Relaxed surfaces of PdSn3O8 (Cmmm)

Miller indices refer to the conventional cell with roughly a = 6.6 Å, b = 6.6 Å, c = 6.3 Å. A slab's termination, or an adsorbate's site, needn't be the most stable one. Unless it was free, the lattice is the bulk crystal's, which may come from another functional.

A (010) slab (32 O, 4 Pd and 12 Sn atoms), relaxed in r2SCAN+rVV10:
48
Lattice="6.3609 0 0 0 6.6166 0 0 0 26.7778" pbc="T T F"
O 1.492 0 7.065
O 4.869 0 7.065
Sn 3.18 0 8.174
O 3.18 2.081 8.246
O 3.18 4.536 8.246
Pd 0 0 8.324
O 0 2.035 8.262
O 0 4.581 8.262
Sn 1.579 3.308 8.541
Sn 4.781 3.308 8.541
O 1.638 0 9.613
O 4.723 0 9.613
O 1.585 3.308 10.529
O 4.776 3.308 10.529
Sn 1.575 0 11.63
Sn 4.786 0 11.63
O 0 1.319 11.691
O 0 5.297 11.691
O 3.18 1.282 11.785
Pd 0 3.308 11.779
O 3.18 5.335 11.785
Sn 3.18 3.308 11.875
O 1.522 3.308 13.06
O 4.839 3.308 13.06
O 1.522 0 13.718
O 4.839 0 13.718
Sn 3.18 0 14.903
Pd 0 0 14.999
O 3.18 2.027 14.993
O 3.18 4.59 14.993
O 0 1.989 15.087
Sn 1.575 3.308 15.148
Sn 4.786 3.308 15.148
O 0 4.627 15.087
O 1.585 0 16.248
O 4.776 0 16.248
O 1.638 3.308 17.165
O 4.723 3.308 17.165
Sn 1.579 0 18.236
Sn 4.781 0 18.236
O 3.18 1.227 18.532
O 0 1.273 18.516
Pd 0 3.308 18.454
O 0 5.344 18.516
O 3.18 5.389 18.532
Sn 3.18 3.308 18.604
O 1.492 3.308 19.713
O 4.869 3.308 19.713

A (100) slab (32 O, 4 Pd and 12 Sn atoms), relaxed in r2SCAN+rVV10:
48
Lattice="6.3609 0 0 0 6.6438 0 0 0 26.8383" pbc="T T F"
O 0 0 7.125
O 3.18 0 7.096
Sn 1.584 0 8.295
Sn 4.777 0 8.295
O 1.577 2.095 8.347
O 4.784 2.095 8.347
O 1.577 4.549 8.347
O 4.784 4.549 8.347
Pd 0 3.322 8.493
Sn 3.18 3.322 8.567
O 0 0 9.727
O 3.18 0 9.675
O 0 3.322 10.439
O 3.18 3.322 10.554
Pd 0 0 11.697
Sn 3.18 0 11.675
O 1.554 1.276 11.733
O 4.807 1.276 11.733
O 1.554 5.368 11.733
O 4.807 5.368 11.733
Sn 1.575 3.322 11.834
Sn 4.786 3.322 11.834
O 0 3.322 13.088
O 3.18 3.322 13.102
O 3.18 0 13.737
O 0 0 13.751
Sn 1.575 0 15.005
Sn 4.786 0 15.005
O 1.554 2.046 15.106
O 4.807 2.046 15.106
Pd 0 3.322 15.141
O 1.554 4.598 15.106
O 4.807 4.598 15.106
Sn 3.18 3.322 15.163
O 3.18 0 16.284
O 0 0 16.4
O 0 3.322 17.111
O 3.18 3.322 17.164
Pd 0 0 18.345
Sn 3.18 0 18.271
O 1.577 1.227 18.491
O 4.784 1.227 18.491
Sn 1.584 3.322 18.543
Sn 4.777 3.322 18.543
O 1.577 5.417 18.491
O 4.784 5.417 18.491
O 0 3.322 19.713
O 3.18 3.322 19.743

A (110) slab (24 O, 3 Pd and 9 Sn atoms), relaxed in r2SCAN+rVV10 with the first 12 atoms held:
36
Lattice="4.6883 0 0 0 6.3609 0 0 0 27.8269" pbc="T T F"
O 0.878 1.557 11.828
O 0.878 4.803 11.828
Pd 4.669 0 12.722
Sn 4.669 3.18 12.722
O 3.772 1.557 13.615
O 3.772 4.803 13.615
O 1.386 0 14.133
O 1.418 3.18 14.165
Sn 2.315 1.569 15.066
Sn 2.315 4.792 15.066
O 3.244 0 15.999
O 3.212 3.18 15.967
O 0.761 1.508 7.09
O 0.761 4.853 7.09
Sn 0.076 3.18 8.006
Pd 4.672 0 8.06
O 3.671 1.62 8.846
O 3.671 4.741 8.846
O 1.316 0 9.484
O 1.365 3.18 9.547
Sn 2.338 1.583 10.374
Sn 2.338 4.778 10.374
O 3.275 0 11.27
O 3.212 3.18 11.312
O 0.883 1.555 16.551
O 0.883 4.806 16.551
Pd 4.649 0 17.431
Sn 4.655 3.18 17.41
O 3.725 1.556 18.292
O 3.725 4.805 18.292
O 1.244 0 18.936
O 1.283 3.18 18.956
Sn 2.365 1.588 19.785
Sn 2.365 4.773 19.785
O 3.047 3.18 20.785
O 2.883 0 20.866

A (010) slab (48 O, 6 Pd and 18 Sn atoms), relaxed in r2SCAN+rVV10 with the first 24 atoms held:
72
Lattice="6.3609 0 0 0 6.6166 0 0 0 33.4216" pbc="T T F"
O 1.557 0 13.784
O 4.803 0 13.784
Pd 0 0 15.05
Sn 3.18 0 15.05
O 0 1.992 15.05
O 3.18 2.037 15.05
Sn 1.569 3.308 15.05
Sn 4.792 3.308 15.05
O 0 4.625 15.05
O 3.18 4.58 15.05
O 1.557 0 16.316
O 4.803 0 16.316
O 1.557 3.308 17.106
O 4.803 3.308 17.106
Sn 1.569 0 18.372
Sn 4.792 0 18.372
O 0 1.317 18.372
O 3.18 1.271 18.372
Pd 0 3.308 18.372
Sn 3.18 3.308 18.372
O 0 5.3 18.372
O 3.18 5.345 18.372
O 1.557 3.308 19.638
O 4.803 3.308 19.638
O 1.496 0 7.099
O 4.864 0 7.099
Sn 3.18 0 8.223
O 3.18 2.082 8.237
O 3.18 4.535 8.237
O 0 2.034 8.254
O 0 4.582 8.254
Pd 0 0 8.353
Sn 1.578 3.308 8.508
Sn 4.783 3.308 8.508
O 1.635 0 9.653
O 4.726 0 9.653
O 1.575 3.308 10.496
O 4.786 3.308 10.496
Sn 1.579 0 11.689
Sn 4.782 0 11.689
O 0 1.318 11.714
Pd 0 3.308 11.749
O 0 5.298 11.714
O 3.18 1.288 11.785
Sn 3.18 3.308 11.805
O 3.18 5.328 11.785
O 1.534 3.308 13.008
O 4.827 3.308 13.008
O 1.534 0 20.414
O 4.827 0 20.414
Sn 3.18 0 21.617
O 3.18 2.02 21.637
O 3.18 4.596 21.637
Pd 0 0 21.673
O 0 1.99 21.707
Sn 1.579 3.308 21.733
Sn 4.782 3.308 21.733
O 0 4.627 21.707
O 1.575 0 22.926
O 4.786 0 22.926
O 1.635 3.308 23.768
O 4.726 3.308 23.768
Sn 1.578 0 24.913
Sn 4.783 0 24.913
Pd 0 3.308 25.069
O 3.18 1.227 25.185
O 0 1.274 25.167
Sn 3.18 3.308 25.199
O 0 5.343 25.167
O 3.18 5.39 25.185
O 1.496 3.308 26.323
O 4.864 3.308 26.323
